Relaxed point defects in LiMgCs13Ge16 (P21/c)

Each is one defect in a periodic cell, named by the atoms that it adds and removes. Nearby atoms may have rearranged, and its site needn't be the most stable one. Unless it was free, the lattice is the bulk crystal's, which may come from another functional.

One Ge vacancy (Cs26Ge31Li2Mg2, charge +2), relaxed in r2SCAN:
61
Lattice="0 13.6278 0 -0.0592 0 13.646 13.6482 0 -0.0115" pbc="T T T"
Ge 4.123 7.642 0.474
Cs 10.246 2.432 0.681
Cs 9.97 9.486 0.673
Ge 2.438 0.988 0.759
Ge 6.152 9.305 0.911
Ge 0.601 2.595 1.01
Cs 6.268 3.418 2.473
Ge 5.774 7.214 2.507
Ge 4.203 9.174 2.476
Ge 0.896 0.801 2.648
Cs 0.724 10.526 2.608
Cs 11.05 12.915 3.188
Cs 9.281 6.207 3.394
Cs 4.473 12.78 3.434
Cs 2.508 6.075 3.704
Ge 12.825 7.522 4.115
Ge 11.142 9.411 4.214
Ge 7.797 0.468 4.279
Ge 9.356 2.443 4.347
Cs 12.773 3.785 4.365
Cs 7.456 10.031 4.396
Ge 7.405 2.531 5.912
Ge 13.097 9.455 5.851
Ge 11.172 7.732 6.112
Cs 3.618 2.627 6.222
Cs 3.299 9.229 6.154
Ge 9.443 0.884 6.323
Li 13.616 6.816 6.802
Mg 6.794 13.62 6.804
Cs 13.525 13.562 7.03
Ge 4.113 12.761 7.288
Cs 10.218 4.419 7.528
Ge 2.427 5.867 7.454
Cs 9.973 10.96 7.455
Ge 6.146 11.099 7.69
Ge 0.504 4.135 7.758
Cs 6.197 3.495 9.271
Cs 0.706 9.869 9.349
Ge 4.207 11.21 9.271
Ge 5.78 13.172 9.314
Ge 2.481 4.215 9.367
Ge 0.786 6.102 9.452
Cs 11.019 7.546 9.894
Cs 9.207 0.679 10.234
Cs 4.354 7.476 10.151
Cs 2.581 0.738 10.485
Ge 12.825 12.974 10.998
Cs 12.891 3.167 11.062
Ge 7.787 6.359 11.123
Cs 7.416 10.266 11.148
Ge 11.163 11.072 11.066
Ge 9.363 4.403 11.189
Ge 7.4 4.283 12.735
Ge 13.097 11.01 12.719
Cs 3.608 4.232 12.838
Cs 3.339 11.154 12.933
Ge 11.143 12.719 12.988
Ge 9.422 5.957 13.172
Cs 13.524 7.049 13.546
Li 13.546 13.517 13.517
Mg 6.756 6.808 13.631

One Ge vacancy (Cs26Ge31Li2Mg2, charge -2), loosely relaxed in r2SCAN:
61
Lattice="0 13.6278 0 -0.0592 0 13.646 13.6482 0 -0.0115" pbc="T T T"
Li 13.635 0.009 -0.004
Cs 10.21 2.546 0.519
Ge 4.193 7.679 0.484
Ge 2.452 0.894 0.74
Cs 10.075 9.364 0.654
Ge 6.22 9.325 0.917
Ge 0.523 2.616 1.005
Cs 6.245 3.376 2.38
Ge 5.793 7.3 2.517
Ge 4.207 9.291 2.455
Cs 0.677 10.535 2.517
Ge 2.503 2.585 2.618
Ge 0.804 0.693 2.743
Cs 11.042 12.945 3.023
Cs 9.285 6.159 3.279
Cs 4.385 13.005 3.405
Cs 2.558 6.102 3.664
Ge 12.839 7.555 4.136
Cs 12.877 3.756 4.237
Ge 11.139 9.436 4.216
Ge 7.811 0.417 4.306
Ge 9.367 2.388 4.342
Cs 7.421 10.091 4.379
Ge 7.444 2.503 5.937
Ge 13.079 9.486 5.875
Ge 11.151 7.748 6.105
Cs 3.296 9.227 6.119
Cs 3.669 2.663 6.195
Ge 9.479 0.833 6.331
Cs 13.6 0.001 6.793
Li 13.615 6.814 6.807
Mg 6.815 13.599 6.835
Ge 4.139 12.72 7.314
Cs 10.353 4.356 7.516
Ge 2.458 5.892 7.505
Cs 10.003 10.968 7.47
Ge 0.557 4.133 7.748
Ge 6.168 11.05 7.75
Ge 4.214 11.173 9.319
Ge 5.776 13.148 9.347
Cs 6.174 3.463 9.403
Ge 2.469 4.233 9.426
Cs 0.661 9.824 9.387
Ge 0.737 6.095 9.455
Cs 10.821 7.515 9.936
Cs 4.64 7.257 10.239
Cs 9.176 0.803 10.318
Cs 2.553 0.75 10.59
Ge 12.784 12.948 10.936
Ge 9.152 4.615 10.963
Ge 11.126 11.029 11.02
Cs 12.818 3.154 11.141
Cs 7.451 10.449 11.335
Ge 13.086 10.999 12.646
Ge 7.342 4.277 12.677
Ge 11.133 12.689 12.932
Cs 3.642 4.136 13.032
Cs 3.259 11.184 12.997
Ge 9.444 5.994 13.12
Mg 6.88 6.748 13.586
Cs 13.373 6.675 13.61

One Ge vacancy (Cs26Ge31Li2Mg2, charge -4), relaxed in r2SCAN:
61
Lattice="0 13.6278 0 -0.0592 0 13.646 13.6482 0 -0.0115" pbc="T T T"
Li 0.006 0.069 0.075
Cs 13.64 6.571 0.055
Ge 4.15 7.637 0.444
Cs 10.045 9.51 0.644
Cs 10.344 2.445 0.711
Ge 0.62 2.592 0.894
Ge 6.206 9.358 0.884
Cs 6.185 3.333 2.443
Ge 4.207 9.229 2.398
Ge 2.6 2.412 2.468
Ge 5.786 7.28 2.519
Cs 0.672 10.497 2.549
Ge 0.832 0.592 2.638
Cs 11.091 12.936 3.061
Cs 9.321 6.165 3.348
Cs 4.333 12.99 3.331
Cs 2.486 5.985 3.591
Cs 12.998 3.612 4.23
Ge 12.822 7.512 4.206
Ge 7.822 0.439 4.346
Ge 11.126 9.404 4.268
Cs 7.417 10.233 4.295
Ge 9.341 2.44 4.41
Ge 13.067 9.453 5.921
Ge 7.405 2.536 6.003
Cs 3.598 2.619 6.104
Cs 3.298 9.179 6.07
Ge 11.122 7.74 6.178
Ge 9.46 0.89 6.4
Cs 0.03 0.034 6.596
Li 13.591 6.798 6.819
Mg 6.772 13.606 6.843
Ge 4.093 12.695 7.283
Cs 10.286 4.402 7.526
Ge 2.4 5.875 7.466
Cs 9.953 11.005 7.457
Ge 6.141 11.026 7.657
Ge 0.49 4.144 7.792
Cs 6.139 3.41 9.333
Ge 4.245 11.171 9.295
Ge 5.765 13.161 9.344
Ge 2.452 4.255 9.412
Cs 0.698 9.972 9.392
Ge 0.741 6.13 9.459
Cs 11.047 7.58 9.96
Cs 9.151 0.714 10.325
Cs 4.306 7.425 10.263
Cs 2.517 0.757 10.462
Ge 11.149 11.08 11.008
Ge 12.798 13.03 10.986
Ge 7.784 6.396 11.079
Cs 12.885 3.131 11.199
Ge 9.364 4.441 11.201
Cs 7.428 10.36 11.234
Ge 7.392 4.314 12.734
Ge 13.086 11.078 12.689
Ge 11.108 12.731 12.934
Cs 3.589 4.044 13.034
Ge 9.452 6.048 13.137
Cs 3.329 11.432 13.08
Mg 6.766 6.832 13.626

One Ge vacancy (Cs26Ge31Li2Mg2, charge +1, atomic moments summing to 0.3 μB), loosely relaxed in r2SCAN:
61
Lattice="0 13.6278 0 -0.0592 0 13.646 13.6482 0 -0.0115" pbc="T T T"
Ge 4.11 7.62 0.442
Cs 9.997 9.547 0.647
Cs 10.281 2.463 0.652
Ge 2.518 0.916 0.865
Ge 6.138 9.262 0.935
Ge 0.532 2.634 1.115
Cs 6.176 3.229 2.385
Ge 5.727 7.145 2.495
Ge 4.162 9.112 2.472
Cs 0.755 10.666 2.603
Ge 1.289 1.201 2.937
Cs 11.27 13.064 3.207
Cs 9.261 6.206 3.331
Cs 4.503 12.746 3.445
Cs 2.451 5.924 3.603
Ge 12.85 7.597 4.078
Ge 11.149 9.479 4.179
Ge 7.858 0.38 4.289
Ge 9.314 2.433 4.321
Cs 12.71 3.858 4.352
Cs 7.462 10.004 4.382
Ge 13.084 9.505 5.839
Ge 7.343 2.482 5.857
Cs 3.48 2.524 6.1
Ge 11.161 7.766 6.052
Cs 3.264 9.165 6.136
Ge 9.436 0.918 6.339
Li 13.611 6.836 6.775
Mg 6.78 13.591 6.805
Cs 13.555 0.094 7.132
Ge 4.113 12.725 7.312
Ge 2.395 5.785 7.405
Cs 10.177 4.436 7.502
Cs 9.998 10.998 7.457
Ge 6.148 11.055 7.687
Ge 0.425 4.119 7.77
Cs 6.138 3.438 9.224
Ge 2.437 4.151 9.34
Ge 4.217 11.162 9.281
Ge 5.796 13.12 9.327
Ge 0.788 6.088 9.429
Cs 0.679 9.894 9.352
Cs 11.026 7.551 9.89
Cs 4.299 7.417 10.146
Cs 9.232 0.648 10.25
Cs 2.616 0.694 10.595
Ge 12.835 12.971 10.96
Cs 12.899 3.157 11.15
Ge 7.753 6.342 11.079
Ge 11.151 11.079 11.102
Ge 9.344 4.397 11.152
Cs 7.403 10.229 11.167
Ge 7.382 4.269 12.701
Ge 13.145 11.049 12.698
Cs 3.511 4.159 12.898
Cs 3.315 11.161 12.949
Ge 11.215 12.77 12.993
Ge 9.395 5.97 13.123
Li 0.025 0.093 13.563
Mg 6.727 6.776 13.613
Cs 13.543 7.057 13.621

One interstitial Li atom (Cs26Ge32Li3Mg2, charge +1), relaxed in r2SCAN:
63
Lattice="0 13.6278 0 -0.0592 0 13.646 13.6482 0 -0.0115" pbc="T T T"
Mg 6.862 6.842 0.105
Ge 4.203 7.871 0.322
Ge 2.072 1.302 0.611
Cs 10.189 9.279 0.579
Cs 10.151 2.088 0.715
Ge 6.258 9.396 0.922
Ge 0.315 3.119 1.245
Li 12.097 5.362 1.476
Ge 4.168 9.389 2.329
Cs 0.596 10.657 2.403
Ge 5.596 7.334 2.494
Ge 0.441 0.902 2.595
Cs 6.037 3.334 2.571
Ge 2.293 2.645 2.761
Cs 10.922 12.783 3.148
Ge 12.406 7.31 3.413
Cs 4.059 13.113 3.462
Cs 8.828 6.078 3.61
Cs 2.286 6.215 3.624
Ge 11.036 9.253 4.232
Ge 7.701 0.472 4.312
Cs 7.352 10.288 4.268
Ge 9.333 2.385 4.381
Cs 12.826 3.699 4.654
Ge 13.339 8.821 5.306
Ge 11.344 7.276 5.798
Ge 7.429 2.486 6.015
Cs 3.515 9.114 6.066
Ge 9.421 0.759 6.31
Cs 3.648 2.662 6.274
Mg 6.766 13.57 6.848
Li 0.049 6.659 7.007
Cs 13.4 0.386 7.079
Cs 10.04 10.741 7.332
Ge 4.141 12.667 7.321
Ge 2.496 5.84 7.546
Cs 10.225 4.243 7.655
Ge 6.214 11.047 7.784
Ge 0.572 4.143 8.024
Cs 0.706 9.997 8.973
Ge 4.232 11.131 9.317
Ge 5.76 13.123 9.377
Cs 6.223 3.382 9.486
Ge 2.597 4.288 9.547
Ge 0.932 6.188 9.593
Cs 11.134 7.397 9.894
Cs 9.282 0.546 10.144
Cs 4.575 7.466 10.168
Cs 2.507 0.75 10.467
Ge 12.763 12.988 10.843
Ge 11.24 10.941 10.86
Cs 12.969 3.185 11.341
Cs 7.519 10.34 11.251
Ge 9.385 4.262 11.356
Ge 8.04 6.38 11.378
Ge 13.24 11.006 12.432
Ge 11.157 12.51 12.84
Ge 7.444 4.289 12.939
Cs 3.421 11.487 12.957
Cs 3.54 4.327 13.136
Cs 0.559 7.471 13.11
Ge 9.6 5.729 13.41
Li 13.482 13.592 13.569

One interstitial Mg atom (Cs26Ge32Li2Mg3, charge +2), relaxed in r2SCAN:
63
Lattice="0 13.6278 0 -0.0592 0 13.646 13.6482 0 -0.0115" pbc="T T T"
Mg 6.987 6.911 0.043
Cs 10.312 2.426 0.515
Cs 10.579 9.394 0.521
Ge 2.576 1.213 0.559
Ge 0.54 2.816 0.813
Ge 4.732 8.594 0.875
Ge 7.149 9.248 1.558
Cs 6.188 3.112 2.232
Cs 0.859 10.648 2.376
Ge 0.908 0.885 2.525
Ge 2.489 2.873 2.468
Ge 6.043 7.115 2.637
Cs 9.438 5.963 3.037
Cs 11.319 12.909 3.02
Ge 5.19 9.401 3.24
Cs 2.51 6.412 3.535
Cs 4.291 13.095 3.466
Mg 7.911 10.786 3.712
Ge 12.389 7.89 3.835
Cs 12.902 3.818 4.129
Ge 7.908 0.026 4.196
Ge 9.351 2.098 4.194
Ge 10.498 9.557 4.283
Ge 7.275 2.172 5.64
Ge 12.617 9.7 5.703
Ge 10.927 7.722 5.975
Cs 3.402 2.677 6.055
Cs 2.874 9.579 6.097
Ge 9.381 0.709 6.288
Cs 6.995 7.613 6.267
Li 13.414 6.968 6.692
Mg 6.745 13.394 6.771
Cs 13.236 0.007 6.968
Cs 10.245 4.231 7.303
Ge 2.301 6.103 7.319
Ge 4.102 12.793 7.36
Cs 9.756 10.938 7.609
Ge 0.405 4.342 7.652
Ge 6.01 10.946 7.697
Cs 6.072 3.291 9.2
Ge 2.415 4.404 9.216
Cs 0.58 10.005 9.277
Ge 4.106 11.199 9.305
Ge 0.704 6.267 9.378
Ge 5.825 13.026 9.356
Cs 10.94 7.618 9.745
Cs 9.22 0.65 10.211
Cs 4.21 7.58 10.169
Cs 2.531 0.881 10.377
Ge 12.782 13.091 10.845
Cs 12.831 3.16 10.907
Ge 9.184 4.477 10.934
Ge 7.65 6.489 11.028
Ge 11.208 11.104 11.008
Cs 7.44 10.392 11.477
Ge 13.247 11.194 12.548
Ge 7.361 4.393 12.651
Cs 3.549 4.507 12.916
Ge 9.459 6 12.908
Cs 3.4 11.564 12.895
Ge 11.221 12.778 12.902
Cs 13.281 6.496 13.292
Li 0.026 0.186 13.53

One interstitial Mg atom (Cs26Ge32Li2Mg3, charge +1, atomic moments summing to 0.3 μB), relaxed in r2SCAN:
63
Lattice="0 13.6278 0 -0.0592 0 13.646 13.6482 0 -0.0115" pbc="T T T"
Mg 6.971 6.917 -0.007
Cs 10.323 9.461 0.493
Ge 2.546 1.121 0.611
Cs 10.369 2.474 0.557
Ge 4.438 8.035 0.637
Ge 0.557 2.784 0.86
Ge 6.613 9.448 1.177
Cs 6.194 3.197 2.303
Ge 2.486 2.76 2.533
Cs 0.735 10.566 2.452
Ge 0.845 0.824 2.561
Ge 6.012 7.259 2.587
Ge 4.633 9.366 2.781
Cs 9.481 6.024 3.036
Cs 11.161 12.938 3.071
Mg 7.616 10.563 3.534
Cs 4.245 13.113 3.515
Cs 2.493 6.27 3.585
Ge 12.666 7.645 3.987
Ge 10.792 9.417 4.127
Ge 9.322 2.325 4.236
Cs 12.907 3.775 4.192
Ge 7.817 0.285 4.26
Ge 12.779 9.567 5.745
Ge 7.358 2.477 5.799
Ge 10.995 7.695 5.977
Cs 3.486 2.69 6.123
Cs 2.922 9.539 6.087
Ge 9.403 0.87 6.293
Cs 6.937 7.566 6.281
Li 13.528 6.907 6.698
Mg 6.727 13.578 6.757
Cs 13.383 0.094 6.936
Cs 10.356 4.297 7.39
Ge 2.426 6.052 7.421
Cs 9.782 11.003 7.354
Ge 4.069 12.819 7.368
Ge 6.029 11.044 7.619
Ge 0.514 4.302 7.694
Cs 6.102 3.358 9.267
Ge 2.461 4.374 9.337
Cs 0.621 10.024 9.255
Ge 4.17 11.212 9.308
Ge 5.833 13.093 9.322
Ge 0.747 6.248 9.403
Cs 11.004 7.647 9.757
Cs 9.251 0.683 10.175
Cs 4.175 7.566 10.326
Cs 2.576 0.832 10.483
Ge 11.192 11.146 10.933
Ge 12.83 13.078 10.869
Cs 12.897 3.187 10.981
Ge 9.287 4.477 10.987
Ge 7.702 6.447 11.001
Cs 7.444 10.37 11.245
Ge 13.186 11.124 12.546
Ge 7.432 4.388 12.669
Ge 9.488 6.057 12.925
Ge 11.207 12.779 12.872
Cs 3.569 4.422 12.98
Cs 3.452 11.395 13.028
Cs 13.44 6.736 13.378
Li 0.015 0.122 13.567

One interstitial Ge atom (Cs26Ge33Li2Mg2, charge +2), relaxed in r2SCAN:
63
Lattice="0 13.6278 0 -0.0592 0 13.646 13.6482 0 -0.0115" pbc="T T T"
Mg 6.93 6.843 -0.006
Ge 4.246 7.704 0.417
Cs 10.335 2.418 0.717
Cs 10.052 9.437 0.677
Ge 6.267 9.316 1.039
Ge 0.541 3.69 1.437
Ge 2.278 0.172 1.49
Ge 0.158 1.33 2.257
Ge 2.565 2.494 2.36
Cs 6.322 3.368 2.538
Ge 5.788 7.116 2.469
Ge 4.245 9.106 2.503
Cs 0.713 10.524 2.639
Cs 9.447 6.14 3.241
Cs 10.913 12.807 3.189
Cs 4.878 12.536 3.623
Cs 2.558 6.066 3.723
Ge 12.923 7.598 4.197
Ge 11.145 9.392 4.219
Ge 7.901 0.477 4.415
Ge 9.417 2.47 4.449
Cs 12.696 3.995 4.706
Cs 7.482 9.512 4.67
Ge 13.037 9.549 5.91
Ge 7.418 2.546 5.976
Ge 11.18 7.738 6.127
Cs 3.202 9.248 6.149
Cs 3.606 2.613 6.188
Ge 9.491 0.972 6.47
Mg 6.858 0.004 6.91
Li -0.001 6.903 6.9
Cs 13.172 0.238 7.26
Ge 4.179 12.76 7.324
Ge 2.434 5.848 7.458
Cs 9.962 10.986 7.459
Cs 10.026 4.572 7.593
Ge 6.184 11.074 7.708
Ge 0.503 4.177 7.887
Cs 6.179 3.405 9.342
Cs 0.712 9.971 9.315
Ge 4.234 11.17 9.271
Ge 2.518 4.253 9.433
Ge 5.818 13.111 9.385
Ge 0.874 6.179 9.513
Cs 4.451 7.486 10.041
Cs 11.085 7.572 9.953
Cs 2.531 0.686 10.306
Cs 9.183 0.681 10.352
Ge 11.104 11.099 11.02
Ge 12.79 12.972 11.012
Cs 12.832 3.261 11.064
Ge 7.803 6.316 11.122
Ge 9.389 4.376 11.187
Cs 7.439 10.234 11.208
Ge 13.07 10.934 12.634
Ge 7.503 4.278 12.809
Cs 3.87 4.396 12.803
Cs 3.402 11.074 12.884
Ge 11.12 12.633 13.017
Ge 9.52 5.968 13.123
Cs 0.162 7.202 13.461
Li 13.532 13.341 13.519
Ge 1.395 1.946 13.597

One interstitial Ge atom (Cs26Ge33Li2Mg2, charge -2), relaxed in r2SCAN:
63
Lattice="0 13.6278 0 -0.0592 0 13.646 13.6482 0 -0.0115" pbc="T T T"
Li 0.038 13.608 0.036
Ge 4.261 7.681 0.443
Ge 11.53 5.783 0.474
Cs 10.208 2.361 0.641
Cs 10.274 9.224 0.726
Ge 2.585 0.724 0.853
Ge 0.628 2.432 0.964
Ge 6.345 9.238 0.966
Cs 6.217 3.306 2.46
Ge 5.832 7.171 2.521
Ge 4.315 9.186 2.46
Cs 0.713 10.532 2.546
Ge 2.538 2.532 2.635
Ge 0.89 0.618 2.822
Cs 11.054 12.941 3.092
Cs 9.376 6.27 3.418
Cs 2.469 6.087 3.594
Cs 4.378 12.866 3.582
Cs 12.759 3.982 3.791
Ge 7.794 0.392 4.348
Ge 12.879 7.715 4.307
Ge 9.34 2.378 4.414
Ge 11.142 9.537 4.363
Cs 7.483 10.082 4.417
Ge 7.368 2.466 5.958
Ge 13.086 9.688 5.994
Cs 3.223 9.214 6.13
Cs 3.479 2.57 6.166
Ge 11.219 7.907 6.313
Ge 9.408 0.825 6.398
Cs 13.427 0.126 6.756
Li -0.022 6.871 6.846
Mg 6.767 13.567 6.886
Ge 2.454 5.812 7.418
Ge 4.098 12.717 7.411
Cs 10.276 4.446 7.456
Cs 9.96 10.988 7.626
Ge 0.433 4.202 7.773
Ge 6.125 11.031 7.768
Cs 5.981 3.355 9.242
Cs 0.65 10.005 9.338
Ge 2.399 4.22 9.401
Ge 0.832 6.204 9.398
Ge 4.197 11.129 9.362
Ge 5.768 13.086 9.431
Cs 4.378 7.41 10.125
Cs 9.217 0.599 10.276
Cs 11.087 7.352 10.273
Cs 2.415 0.724 10.615
Ge 9.076 4.193 10.996
Ge 7.704 6.274 11.034
Ge 12.688 13.031 10.952
Ge 11.175 10.984 11.104
Cs 7.496 10.184 11.262
Cs 12.736 3.441 11.368
Ge 7.187 4.116 12.634
Ge 13.203 11.103 12.628
Cs 3.444 4.105 13.037
Cs 0.636 7.485 13.042
Cs 3.472 11.222 13.013
Ge 11.149 12.64 13.013
Ge 9.295 5.696 13.078
Mg 6.752 6.675 13.601

One interstitial Ge atom (Cs26Ge33Li2Mg2, charge -4), loosely relaxed in r2SCAN:
63
Lattice="0 13.6278 0 -0.0592 0 13.646 13.6482 0 -0.0115" pbc="T T T"
Mg 6.618 7.397 0.098
Cs 13.524 6.374 0.343
Cs 9.23 1.766 0.469
Cs 10.089 9.657 0.585
Ge 2.449 0.97 0.691
Ge 3.875 7.446 0.738
Ge 0.445 2.597 1.033
Ge 6.364 9.984 1.226
Ge 7.579 12.249 1.556
Ge 4.226 9.323 2.411
Cs 0.697 10.345 2.385
Ge 0.771 0.563 2.621
Cs 6.03 3.369 2.629
Ge 2.384 2.513 2.696
Ge 5.641 7.274 2.655
Cs 11.111 12.807 3.036
Cs 9.097 6.019 3.412
Cs 4.212 12.781 3.362
Ge 7.617 13.564 3.718
Cs 2.491 5.99 3.895
Ge 9.053 2.059 4.039
Ge 12.751 7.252 4.138
Ge 11.21 9.26 4.178
Cs 12.597 3.408 4.28
Cs 7.48 9.871 4.587
Ge 13.22 9.248 5.749
Ge 7.729 2.629 6.135
Cs 3.526 9.183 6.134
Ge 9.689 0.937 6.183
Cs 3.812 2.628 6.248
Ge 11.181 7.683 6.157
Mg 6.931 0.021 6.359
Cs 0.081 0.147 6.919
Li 0.006 6.704 6.852
Ge 4.144 12.702 7.238
Cs 10.09 11.02 7.288
Cs 10.468 4.466 7.689
Ge 2.489 5.9 7.662
Ge 0.623 4.086 7.791
Ge 6.279 11.246 7.756
Ge 5.758 13.387 9.135
Cs 0.802 9.841 9.232
Cs 6.257 3.682 9.29
Ge 4.315 11.287 9.347
Ge 2.484 4.2 9.534
Ge 0.71 6.014 9.551
Cs 9.296 0.73 9.768
Cs 11.028 7.605 10.074
Cs 4.275 7.568 10.465
Cs 2.644 0.734 10.604
Ge 12.978 12.947 10.667
Ge 11.207 11.129 10.789
Cs 12.764 3.038 11.22
Ge 9.255 4.544 11.305
Ge 7.76 6.627 11.268
Cs 7.47 10.965 11.483
Ge 13.141 11.073 12.453
Ge 11.249 12.865 12.604
Ge 7.261 4.639 12.875
Cs 3.403 11.204 13.018
Cs 3.58 4.198 13.102
Ge 9.359 6.108 13.295
Li -0.045 0.005 13.598

One interstitial Ge atom (Cs26Ge33Li2Mg2, charge +1, atomic moments summing to 0.4 μB), relaxed in r2SCAN:
63
Lattice="0 13.6278 0 -0.0592 0 13.646 13.6482 0 -0.0115" pbc="T T T"
Mg 6.928 6.824 -0.004
Ge 4.265 7.704 0.42
Cs 10.476 2.457 0.709
Cs 10.072 9.439 0.673
Ge 6.285 9.314 1.036
Ge 0.642 3.792 1.343
Ge 2.403 0.209 1.426
Ge 0.161 1.351 2.239
Ge 2.473 2.46 2.542
Cs 6.253 3.323 2.533
Ge 5.806 7.118 2.476
Ge 4.265 9.11 2.504
Cs 0.723 10.592 2.617
Cs 9.466 6.129 3.237
Cs 10.948 12.844 3.17
Cs 4.848 12.563 3.621
Cs 2.551 6.04 3.692
Ge 12.913 7.619 4.194
Ge 11.138 9.419 4.219
Ge 7.907 0.477 4.423
Ge 9.417 2.477 4.458
Cs 12.788 3.968 4.613
Cs 7.485 9.558 4.654
Ge 13.03 9.568 5.907
Ge 7.414 2.551 5.981
Ge 11.17 7.76 6.128
Cs 3.178 9.245 6.135
Cs 3.584 2.6 6.204
Ge 9.484 0.976 6.48
Mg 6.846 0.005 6.913
Li -0.017 6.902 6.892
Cs 13.189 0.277 7.245
Ge 4.168 12.751 7.337
Ge 2.419 5.847 7.445
Cs 9.966 11.002 7.472
Cs 10.108 4.539 7.577
Ge 6.178 11.068 7.713
Ge 0.478 4.192 7.901
Cs 0.687 9.978 9.316
Ge 4.231 11.158 9.28
Cs 6.167 3.388 9.35
Ge 2.511 4.256 9.424
Ge 5.811 13.102 9.392
Ge 0.879 6.193 9.514
Cs 11.085 7.548 9.953
Cs 4.432 7.474 10.059
Cs 2.51 0.673 10.369
Cs 9.194 0.667 10.354
Ge 11.078 11.036 11.014
Ge 12.737 12.957 10.987
Ge 7.783 6.291 11.116
Cs 12.873 3.289 11.155
Ge 9.382 4.36 11.179
Cs 7.43 10.225 11.218
Ge 13.051 10.92 12.608
Ge 7.508 4.26 12.821
Cs 3.819 4.35 12.851
Cs 3.359 11.077 12.9
Ge 11.094 12.619 12.978
Ge 9.516 5.967 13.103
Cs 0.154 7.188 13.474
Li 13.544 13.335 13.536
Ge 1.324 1.906 13.584

One interstitial Ge atom (Cs26Ge33Li2Mg2, charge -1, atomic moments summing to 0.4 μB), relaxed in r2SCAN:
63
Lattice="0 13.6278 0 -0.0592 0 13.646 13.6482 0 -0.0115" pbc="T T T"
Li 0.025 13.623 0.043
Ge 11.539 5.684 0.444
Ge 4.262 7.697 0.447
Cs 10.171 2.278 0.697
Cs 10.314 9.213 0.665
Ge 2.551 0.768 0.834
Ge 0.595 2.471 0.988
Ge 6.347 9.258 0.967
Cs 6.186 3.296 2.485
Ge 5.834 7.183 2.521
Ge 4.32 9.198 2.462
Ge 2.522 2.546 2.641
Cs 0.718 10.55 2.551
Ge 0.87 0.636 2.817
Cs 11.064 12.92 3.129
Cs 9.355 6.204 3.423
Cs 2.479 6.09 3.603
Cs 4.362 12.89 3.569
Cs 12.792 3.929 3.912
Ge 12.861 7.668 4.262
Ge 11.111 9.484 4.31
Ge 7.802 0.405 4.368
Ge 9.345 2.392 4.429
Cs 7.474 10.1 4.414
Ge 13.055 9.648 5.935
Ge 7.368 2.482 5.967
Cs 3.217 9.221 6.129
Cs 3.48 2.561 6.173
Ge 11.191 7.861 6.261
Ge 9.409 0.849 6.421
Cs 13.405 0.191 6.765
Li -0.031 6.855 6.831
Mg 6.765 13.579 6.894
Ge 2.446 5.81 7.422
Ge 4.102 12.721 7.41
Cs 10.276 4.444 7.484
Cs 9.965 10.985 7.586
Ge 0.432 4.204 7.783
Ge 6.131 11.039 7.764
Cs 6.008 3.36 9.26
Cs 0.635 10.038 9.286
Ge 2.406 4.216 9.402
Ge 0.834 6.202 9.409
Ge 4.201 11.129 9.356
Ge 5.773 13.084 9.432
Cs 4.372 7.415 10.115
Cs 11.098 7.388 10.214
Cs 9.219 0.585 10.278
Cs 2.433 0.699 10.598
Ge 7.725 6.261 11.034
Ge 12.68 13.041 10.962
Ge 9.152 4.219 11.095
Ge 11.169 10.996 11.091
Cs 7.487 10.187 11.233
Cs 12.837 3.361 11.321
Ge 13.21 11.106 12.61
Ge 7.211 4.12 12.669
Cs 3.443 4.109 13.044
Cs 0.688 7.542 13.006
Cs 3.483 11.252 13.014
Ge 11.15 12.63 13.023
Ge 9.239 5.729 13.135
Mg 6.725 6.708 13.601

One interstitial Ge atom (Cs26Ge33Li2Mg2, charge -3, atomic moments summing to 0.4 μB), loosely relaxed in r2SCAN:
63
Lattice="0 13.6278 0 -0.0592 0 13.646 13.6482 0 -0.0115" pbc="T T T"
Mg 6.76 7.186 0.084
Cs 9.2 1.731 0.43
Cs 13.259 6.331 0.413
Cs 10.067 9.641 0.588
Ge 2.423 1.038 0.693
Ge 4.051 7.658 0.658
Ge 0.383 2.617 1.036
Ge 6.309 9.734 1.174
Ge 7.485 12.245 1.561
Cs 0.689 10.376 2.369
Ge 4.215 9.318 2.521
Ge 0.761 0.603 2.632
Cs 6.013 3.253 2.553
Ge 5.778 7.369 2.646
Ge 2.333 2.589 2.69
Cs 11.09 12.8 3.003
Cs 4.144 12.847 3.422
Cs 9.123 5.958 3.5
Ge 7.595 13.563 3.749
Cs 2.581 6.07 3.856
Ge 9.05 2.048 4.012
Ge 12.798 7.252 4.14
Ge 11.235 9.247 4.153
Cs 12.591 3.41 4.319
Cs 7.531 9.927 4.605
Ge 13.241 9.263 5.736
Ge 9.656 0.899 6.148
Ge 7.728 2.637 6.095
Ge 11.217 7.685 6.147
Cs 3.772 2.642 6.221
Cs 3.509 9.225 6.207
Mg 6.897 0.036 6.393
Li 0.037 6.711 6.842
Cs 0.109 0.097 6.872
Cs 10.124 11.018 7.302
Ge 4.155 12.729 7.272
Ge 2.514 5.908 7.645
Cs 10.477 4.445 7.692
Ge 0.637 4.107 7.796
Ge 6.282 11.249 7.787
Cs 6.241 3.645 9.234
Ge 5.771 13.388 9.181
Cs 0.8 9.856 9.264
Ge 4.317 11.301 9.373
Ge 2.509 4.215 9.522
Ge 0.744 6.039 9.547
Cs 9.318 0.702 9.744
Cs 11.063 7.596 10.046
Cs 4.297 7.583 10.453
Cs 2.616 0.751 10.579
Ge 12.929 12.954 10.677
Ge 11.207 11.094 10.826
Cs 12.792 3.037 11.191
Ge 7.796 6.584 11.222
Ge 9.26 4.506 11.308
Cs 7.454 10.918 11.498
Ge 13.154 11.093 12.479
Ge 11.225 12.844 12.629
Ge 7.219 4.561 12.791
Cs 3.479 4.289 13.106
Cs 3.481 11.356 13.067
Ge 9.33 6.032 13.316
Li 13.588 0.026 13.586
